Relaxed structures: amorphous Zn63W20Si17 oxide

A learned potential made each cell by melting and quenching, and DFT then relaxed it at 0 K.

A cell of the glass, with its volume free (O63Si7W8Zn25), relaxed in r2SCAN+rVV10:
103
Lattice="10.8794 0 0 0 10.8794 0 0 0 10.8794" pbc="T T T"
Si 6.047 5.348 0.014
O 10.605 2.513 0.07
O 4.528 5.551 0.531
W 10.02 0.899 0.553
O 4.154 0.146 0.751
O 8.23 1.394 0.849
O 4.699 2.74 0.785
O 2.013 3.114 0.932
Zn 3.55 7.161 0.898
O 6.315 9.533 0.968
O 6.994 4.608 1.128
O 9.039 9.928 1.148
O 0.599 0.019 1.232
Zn 3.562 4.258 1.627
Si 4.485 1.408 1.72
Zn 7.017 2.756 1.691
O 2.116 5.737 1.808
O 0.274 7.302 1.835
W 9.599 8.322 1.812
Zn 7.354 10.812 2.038
O 8.171 7.253 2.171
Zn 6.381 8.057 2.217
O 5.929 1.256 2.455
O 10.355 1.748 2.588
Zn 8.048 5.24 2.616
O 9.962 5.155 2.581
O 4.538 7.629 2.551
Zn 1.467 2.189 2.799
O 3.376 1.6 2.875
W 0.75 5.616 3.03
Zn 0.783 10.316 3.141
O 2.293 9.038 3.172
O 8.186 3.156 3.313
O 10.156 9.067 3.338
O 4.055 4.887 3.44
O 7.155 9.243 3.645
Si 9.204 1.947 3.693
O 1.178 3.965 3.739
O 8.335 0.57 3.761
W 3.716 8.453 4.012
O 6.737 5.081 4.083
O 4.605 9.929 4.305
O 1.263 0.84 4.367
O 0.818 6.585 4.51
Zn 4.339 1.021 4.614
O 4.968 2.854 4.834
W 5.114 4.606 4.824
O 5.313 7.029 5.057
W 7.412 10.285 5.121
O 9.679 2.364 5.222
Zn 8.176 4.009 5.213
O 2.89 7.86 5.541
O 6.318 0.749 5.629
Zn 0.292 3.719 5.554
Si 1.687 1.107 5.911
O 7.985 6.843 5.877
O 9.761 4.974 6.007
O 8.92 10.227 6.034
Si 6.488 7.42 6.112
O 3.188 0.536 6.194
O 1.808 2.749 6.2
Zn 1.151 7.439 6.33
O 6.539 9.031 6.254
O 6.69 3.975 6.438
O 4.046 4.947 6.364
Zn 9.579 1.102 6.835
Si 9.216 6.279 6.834
O 0.531 0.488 6.875
Zn 3.952 6.833 6.97
Zn 6.484 2.149 7.123
O 10.312 7.436 7.108
Zn 3.319 3.331 7.302
O 5.93 6.843 7.564
Zn 4.188 0.165 7.924
O 8.077 1.456 7.939
O 4.153 8.904 7.915
O 4.716 2.089 8.003
Zn 6.802 5.035 8.01
O 2.324 7.114 8.026
O 8.572 5.857 8.273
O 0.889 9.138 8.601
Zn 9.906 8.789 8.679
Zn 0.923 0.338 8.802
O 0.973 2.285 8.848
O 7.975 8.896 8.838
Zn 5.986 8.396 8.865
Zn 7.756 10.816 8.993
W 2.632 8.672 9.073
O 2.75 10.574 9.239
O 2.975 3.871 9.307
O 5.782 10.609 9.466
O 6.034 4.358 9.593
O 9.983 0.141 9.747
Zn 4.727 2.91 9.747
Zn 8.317 7.078 9.79
O 0.476 5.016 9.963
W 1.363 3.473 10.124
O 4.345 8.633 10.402
O 6.602 6.827 10.512
O 2.117 7.805 10.646
O 9.844 7.815 10.686
Zn 0.568 6.7 10.801
Si 5.138 10.003 10.851

A cell of the glass, with its volume free (O61Si6W8Zn25), relaxed in r2SCAN+rVV10:
100
Lattice="11.0381 0 0 0 11.0381 0 0 0 11.0381" pbc="T T T"
O 2.159 10.378 0.131
Si 6.759 9.512 0.158
Zn 5.744 6.521 0.319
O 5.183 9.85 0.262
O 7.04 7.963 0.497
O 4.911 3.45 0.905
Zn 7.248 1.531 0.961
O 10.678 4.369 1.056
O 7.712 10.403 1.111
O 9.23 1.462 1.266
Zn 8.661 7.336 1.365
O 7.479 3.446 1.683
O 3.44 8.963 1.763
W 9.651 10.747 1.802
Si 6.007 4.05 1.931
Zn 3.999 2.093 1.958
O 9.746 8.865 2.049
O 5.733 0.998 2.082
Zn 9.433 3.244 2.062
O 6.082 5.664 2.073
Zn 1.818 10.099 2.131
Zn 4.597 10.479 2.221
O 3.035 5.822 2.384
O 0.235 0.167 2.541
O 1.939 3.191 2.605
O 2.998 0.631 2.661
Zn 3.231 7.603 3.016
O 8.97 6.342 3.067
O 5.307 3.45 3.311
W 2.036 4.784 3.422
Zn 10.462 7.6 3.424
O 1.332 8.503 3.388
Zn 6.869 0.423 3.508
Zn 1.432 1.484 3.494
O 8.75 11.027 3.452
Zn 7.189 6.046 3.665
O 0.514 5.695 3.834
O 9.989 3.068 3.888
O 5.541 10.066 4.084
Zn 9.839 4.876 4.482
Zn 9.249 1.513 4.699
O 7.212 1.935 4.675
Si 6.055 3.068 4.691
O 6.23 7.353 4.668
O 2.892 4.548 4.937
O 3.141 7.695 4.952
O 6.796 4.518 5.052
O 1.469 1.892 5.338
O 10.682 8.344 5.296
W 1.466 8.605 5.336
W 6.118 8.956 5.402
O 4.911 2.597 5.72
O 1.746 10.305 5.672
O 10.278 0.273 5.904
O 7.702 9.521 5.947
O 8.987 5.512 6.042
Zn 3.026 2.952 6.166
Si 7.645 4.806 6.499
Zn 9.553 9.521 6.47
W 0.763 0.931 6.836
O 4.976 8.875 6.751
Zn 3.695 7.372 6.87
O 1.732 7.874 7.027
O 7.769 3.309 7.153
Zn 6.038 2.379 7.292
O 6.599 5.7 7.381
O 2.606 1.298 7.522
O 10.924 2.285 7.53
O 2.277 3.829 7.758
O 5.946 0.552 7.88
O 9.885 8.722 8.161
Zn 9.172 2.549 8.303
O 5.021 3.7 8.294
O 4.13 6.216 8.274
O 0.705 10.749 8.277
Zn 4.036 0.314 8.355
O 8.606 0.686 8.482
Si 5.456 5.279 8.482
Zn 0.665 8.529 8.579
Si 7.093 0.466 9.03
O 3.84 9.626 9.096
W 2.551 2.969 9.305
Zn 9.387 10.039 9.372
O 9.283 3.938 9.591
O 0.732 5.544 9.591
Zn 2.674 6.159 9.726
O 7.221 9.968 9.661
O 3.87 1.765 9.783
O 1.055 2.244 10.008
O 6.041 5.243 9.986
O 1.875 8.033 9.976
O 6.773 1.619 10.129
Zn 0.805 0.346 10.199
Zn 5.472 3.106 10.151
O 2.948 4.323 10.384
W 10.314 5.079 10.49
W 3.353 9 10.69
O 9.417 6.58 10.812
O 4.051 7.291 10.893
O 10.277 10.493 11.005

A cell of the glass, with its volume free (O63Si7W8Zn25), relaxed in r2SCAN+rVV10:
103
Lattice="11.1681 0 0 0 11.1681 0 0 0 11.1681" pbc="T T T"
Zn 9.216 7.899 0.166
O 7.328 7.999 0.381
W 6.015 6.835 0.656
O 2.677 9.535 0.683
W 2.165 0.15 1.118
O 2.338 2.006 1.105
Zn 2.282 6.082 1.345
O 10.66 8.054 1.348
O 9.413 2.018 1.356
O 4.737 2.938 1.356
O 9.891 4.896 1.422
O 4.625 7.68 1.382
O 1.548 4.314 1.652
O 6.6 5.609 1.763
W 3.188 3.45 2.119
Zn 3.067 8.49 2.263
O 0.903 11.007 2.258
O 3.821 5.191 2.378
O 3.542 0.106 2.522
O 1.574 7.271 2.643
Zn 0.017 4.405 2.831
W 9.466 1.825 3.075
W 10.901 7.616 3.071
O 9.682 0.071 3.329
O 8.965 7.727 3.315
O 7.965 2.911 3.502
Zn 5.457 5.718 3.45
O 10.974 2.677 3.57
O 3.063 2.832 3.772
O 10.787 5.96 3.933
O 6.335 7.478 3.925
O 3.433 9.137 4.011
Si 3.412 10.771 4.058
O 0.107 8.896 4.226
Zn 0.182 10.855 4.334
O 5.751 4.073 4.388
Si 7.842 7.752 4.481
O 2.091 0.181 4.834
Si 7.076 3.235 4.814
Zn 4.834 8.202 4.934
O 4.803 11.046 4.88
O 3.977 6.372 4.972
Zn 4.126 3.472 5.214
O 7.966 9.168 5.294
O 9.228 1.542 5.352
O 6.538 1.821 5.398
O 8.225 6.601 5.581
O 1.421 5.492 5.815
Zn 10.747 6.134 5.931
Si 5.363 0.915 5.99
O 7.843 4.062 5.958
O 10.742 10.782 6.344
O 4.126 1.87 6.398
W 2.939 6.135 6.427
Zn 9.535 9.158 6.496
Zn 2.228 1.056 6.57
Si 8.162 5.45 6.749
O 2.538 7.903 6.737
O 3.734 4.453 6.788
O 5.335 8.348 6.802
Zn 6.8 9.58 6.815
O 10.844 7.842 6.948
W 9.822 1.274 6.986
O 11.139 2.448 7.106
O 5.908 0.098 7.278
Zn 1.054 9.202 7.314
O 9.657 5.375 7.363
Zn 3.853 9.274 7.625
O 2.459 10.562 7.688
O 8.414 2.016 7.838
O 6.963 5.765 7.825
O 8.211 9.231 8.085
O 2.232 2.13 8.235
Zn 3.918 3.105 8.163
O 3.7 6.325 8.345
Zn 5.542 7.144 8.417
Zn 6.816 1.394 8.612
Zn 0.855 3.461 8.552
O 1.368 5.387 8.645
O 9.772 0.062 8.666
Zn 11.116 6.878 8.673
O 5.639 2.813 9.097
Zn 6.577 4.488 9.236
Zn 2.556 0.547 9.284
O 0.986 8.569 9.286
Si 8.566 10.281 9.281
Si 2.792 5.532 9.489
O 4.57 8.81 9.452
O 7.185 11.02 9.783
O 3.362 4.093 9.931
Zn 0.008 10.048 10.032
O 10.864 3.577 10.111
Zn 5.353 10.424 10.101
O 5.695 6.055 10.213
O 9.886 6.346 10.187
Zn 2.735 8.465 10.198
O 8.012 4.145 10.476
O 9.38 9.59 10.495
O 4.038 0.579 10.565
O 1.196 0.206 10.662
Zn 4.554 2.465 10.708
O 2.618 6.562 10.731
W 9.671 4.645 10.85

A cell of the glass, with its volume free (O63Si7W8Zn25), relaxed in r2SCAN+rVV10:
103
Lattice="11.1088 0 0 0 11.1088 0 0 0 11.1088" pbc="T T T"
O 6.4 1.384 0.045
O 1.105 10.912 0.05
Si 0.591 7.549 0.318
O 10.104 1.695 0.448
Zn 10.502 3.587 0.356
O 1.197 4.211 0.437
O 8.794 4.312 0.526
Zn 8.908 8.659 0.457
Zn 7.454 2.948 0.597
O 4.438 8.135 0.728
Zn 3.108 9.671 0.839
O 3.922 2.628 0.852
O 8.032 7.021 1.014
Zn 4.646 4.49 1.093
W 10.914 0.283 1.172
Zn 6.358 8.145 1.189
O 1.518 8.484 1.277
O 11.002 6.633 1.538
O 9.774 10.055 1.461
Zn 9.22 5.72 1.837
O 2.906 5.543 1.867
O 5.621 6.002 2.161
Zn 3.835 7.2 2.257
O 7.884 2.007 2.387
O 10.726 4.113 2.47
W 1.369 4.798 2.61
O 3.34 10.359 2.596
O 0.511 0.721 2.738
O 5.871 3.559 2.762
O 6.272 8.931 2.943
O 5.355 0.997 3.009
Zn 0.682 7.858 2.974
Si 6.493 2.12 3.232
Zn 9.271 3.056 3.255
O 8.195 4.825 3.428
O 2.119 3.476 3.463
W 6.457 5.331 3.618
Si 4.164 0.102 3.662
O 1.215 6.06 3.876
O 4.147 7.715 4.019
Zn 1.528 10.722 4.013
O 6.835 6.915 4.357
O 1.238 8.878 4.374
O 2.998 0.828 4.524
W 5.766 8.663 4.655
O 6.925 2.188 4.794
O 4.898 10.3 4.844
O 10.021 2.449 4.871
O 5.382 4.774 4.994
Zn 2.478 2.566 5.099
Zn 2.7 7.226 5.177
O 7.321 9.257 5.588
O 0.136 10.985 5.751
O 3.077 5.386 6.098
Zn 0.603 9.027 6.224
W 10.551 1.474 6.266
Si 7.38 1.82 6.298
O 3.992 2.899 6.272
Si 4.394 4.467 6.278
O 5.2 7.876 6.285
O 8.647 0.803 6.399
O 1.133 2.33 6.399
Zn 8.544 8.075 6.469
O 10.286 4.856 6.659
O 7.795 6.258 6.793
O 2.176 8.042 6.857
O 7.756 3.266 6.974
O 10.313 8.029 6.988
O 6.213 1.004 7.066
Zn 7.016 10.356 7.234
Zn 4.322 1.315 7.356
W 8.724 4.817 7.372
O 5.34 4.78 7.556
Zn 3.905 8.82 7.644
Zn 2.292 6.248 7.73
Zn 5.788 6.694 7.712
O 3.221 10.848 7.796
O 10.309 2.113 7.962
Zn 1.027 2.889 8.304
O 8.234 9.191 8.435
O 3.942 6.98 8.516
O 5.698 9.478 8.543
O 0.447 10.354 8.458
Zn 10.222 8.829 8.703
O 1.553 4.663 8.837
O 4.584 2.331 9.119
O 8.902 5.077 9.106
W 1.996 10.805 9.205
Zn 5.018 4.312 9.343
O 1.903 1.52 9.391
O 6.726 7.138 9.404
Si 6.917 8.773 9.374
O 2.528 9.175 9.88
Zn 3.776 7.443 10.257
Si 1.99 5.033 10.366
O 3.596 5.024 10.493
O 1.557 6.621 10.497
O 10.54 8.223 10.516
Zn 7.602 5.715 10.593
O 3.834 0.004 10.722
W 4.681 1.575 10.764
O 6.187 4.315 10.876
O 7.187 9.304 10.882

A cell of the glass, with its volume free (O63Si7W8Zn25), relaxed in r2SCAN+rVV10:
103
Lattice="10.8401 0 0 0 10.8401 0 0 0 10.8401" pbc="T T T"
O 7.468 3.373 0.025
O 6.956 8.271 0.446
Zn 4.762 5.577 0.46
O 1.276 6.424 0.479
O 3.329 4.096 0.579
Si 2.387 7.674 0.644
Zn 8.849 4.431 0.857
O 3.892 7.156 0.927
W 6.457 9.823 1.219
O 0.279 10.113 1.159
Zn 9.173 0.206 1.32
Zn 8.725 7.656 1.294
Zn 6.427 2.411 1.462
Si 0.186 2.657 1.502
O 7.19 0.677 1.705
O 7.684 5.833 1.663
O 10.455 4.139 1.877
O 1.741 2.682 2.134
O 2.082 8.314 2.102
O 4.587 2.336 2.216
O 8.199 9.383 2.229
O 10.098 1.612 2.332
W 3.319 3.604 2.306
O 5.102 4.84 2.309
Zn 0.679 5.685 2.278
O 5.083 9.494 2.282
O 10.081 6.995 2.698
O 7.424 3.452 2.814
Zn 4.286 7.782 2.829
W 1.079 9.834 2.769
O 2.183 0.28 3.011
O 2.443 5.185 3.034
W 6.776 5.268 3.149
O 6.088 6.947 3.526
O 10.441 10.16 3.782
Zn 8.432 9.66 4.143
Si 9.668 6.639 4.24
Zn 10.339 1.186 4.259
Zn 7.718 2.277 4.268
O 8.365 5.612 4.261
O 1.546 8.795 4.385
O 3.356 3.159 4.506
Zn 2.261 6.268 4.696
O 3.724 7.541 4.714
O 5.947 4.345 4.795
O 8.509 0.641 4.92
O 0.203 6.091 4.931
O 9.087 7.941 5.046
O 5.971 1.705 5.063
O 0.05 2.656 5.303
Zn 5.57 7.607 5.331
O 4.311 9.907 5.313
W 4.759 2.94 5.636
O 6.947 9.084 5.642
W 2.679 9.237 5.737
O 8.405 3.337 5.819
Zn 1.704 3.377 5.956
Zn 5.829 10.724 6.085
O 1.756 10.838 6.068
Zn 7.25 4.817 6.3
O 2.375 5.17 6.353
Si 9.844 3.063 6.518
O 6.706 6.64 6.605
O 1.927 7.876 6.701
O 4.065 1.723 6.752
Zn 8.393 0.611 6.863
Zn 0.448 6.196 6.924
W 8.188 8.138 6.876
O 4.752 4.282 7.009
O 10.495 4.333 7.264
O 9.114 9.605 7.302
O 9.232 6.736 7.385
O 1.649 2.19 7.485
O 9.615 1.873 7.629
Si 3.476 5.183 7.604
O 3.26 9.795 7.699
O 6.665 0.359 7.775
W 2.216 0.561 7.947
O 4.041 6.679 7.974
O 7.488 4.154 8.27
O 7.124 8.338 8.432
Zn 9.177 5.021 8.499
Zn 5.922 6.796 8.496
Zn 2.568 7.91 8.558
O 2.774 4.515 8.844
O 0.81 6.746 8.753
O 0.777 10.793 8.828
Zn 5.308 0.953 9.025
O 3.335 1.102 9.337
Zn 7.549 10.056 9.277
Zn 10.161 1.445 9.414
O 5.373 2.831 9.529
Si 6.58 3.908 9.593
Zn 3.365 3.014 9.721
O 5.96 5.411 9.885
Zn 0.013 9.546 10.145
O 9.881 5.309 10.229
Si 0.057 6.571 10.153
O 9.103 10.769 10.174
O 2.155 8.671 10.261
O 5.886 10.531 10.449
O 10 7.861 10.589
O 0.223 2.358 10.779

A cell of the glass, with its volume free (O61Si6W8Zn25), relaxed in r2SCAN+rVV10:
100
Lattice="11.0434 0 0 0 11.0434 0 0 0 11.0434" pbc="T T T"
O 3.818 3.398 0.013
Zn 2.179 4.461 0.432
W 10.894 10.047 0.565
Zn 5.574 5.618 0.745
O 5.328 0.729 0.797
O 0.785 3.047 0.881
O 7.446 9.1 1.224
O 9.668 10.999 1.297
O 1.31 0.298 1.423
O 8.268 6.689 1.418
Zn 4.251 2.189 1.478
W 8.656 4.785 1.559
O 4.272 9.132 1.592
O 0.541 8.793 1.657
Zn 5.89 10.127 1.751
O 6.852 4.661 1.919
O 1.987 5.428 2.107
O 10.355 5.52 2.051
W 1.074 1.88 2.2
Si 7.908 7.985 2.331
O 4.599 5.786 2.447
O 8.927 3.374 2.628
O 2.751 2.19 2.734
Zn 4.65 7.747 2.761
Si 0.621 5.279 2.934
O 5.493 2.556 2.996
O 6.617 7.735 3.289
O 6.708 10.962 3.327
O 10.811 1.408 3.405
Zn 0.074 8.269 3.429
O 9.133 8.385 3.351
Zn 5.656 4.512 3.476
O 0.559 3.794 3.647
Zn 3.15 5.807 3.809
O 0.668 6.449 4.1
W 5.957 1.264 4.162
Zn 9.745 3.032 4.286
O 4.148 7.377 4.673
O 4.409 0.625 4.768
Zn 6.043 6.859 4.944
O 0.628 9.597 4.902
Zn 10.881 0.348 5.016
O 3.256 4.337 5.009
O 7.202 2.048 5.195
Zn 1.712 3.321 5.187
Zn 8.693 8.831 5.202
O 1.783 1.32 5.403
O 5.932 4.902 5.353
O 9.269 4.517 5.615
O 8.937 10.754 5.566
Zn 10.59 5.96 5.68
O 9.968 1.961 6.021
O 7.462 7.615 6.056
O 10.234 7.796 6.119
Zn 7.461 4.412 6.341
Si 0.449 8.836 6.343
Zn 3.7 8.14 6.357
W 3.163 0.757 6.478
O 0.605 4.333 6.591
Zn 4.288 4.266 6.56
W 8.226 0.943 6.803
O 4.157 2.142 6.841
O 3.92 10.125 6.777
O 6.61 0.191 6.94
O 1.79 8.097 6.859
W 10.168 3.538 7.357
O 8.153 2.83 7.461
O 10.969 9.8 7.541
O 3.367 6.407 7.615
Si 7.055 7.435 7.622
O 5.543 8.075 7.752
O 6.886 5.818 7.938
O 2.107 0.632 7.961
Zn 5.579 9.985 8.04
O 9.006 0.388 8.268
O 9.486 4.827 8.367
Zn 11.037 0.497 8.461
O 10.9 2.416 8.512
O 4.418 4.186 8.47
O 0.194 6.908 8.529
O 8.06 8.18 8.647
Zn 9.985 8.392 8.6
W 1.967 6.918 8.729
Zn 4.96 6.091 8.815
Zn 7.797 4.61 9.345
Zn 2.418 10.418 9.424
O 5.224 1.814 9.455
O 2.479 8.391 9.661
O 6.704 10.62 9.749
Si 4.889 3.377 9.785
O 4.265 10.374 9.779
O 2.138 5.641 9.952
O 0.71 10.814 10.119
Si 5.425 0.419 10.258
O 6.183 4.199 10.315
Zn 7.857 9.209 10.389
O 5.156 6.93 10.494
O 9.835 9.025 10.473
Zn 4.181 8.502 10.862
O 8.866 4.24 10.952
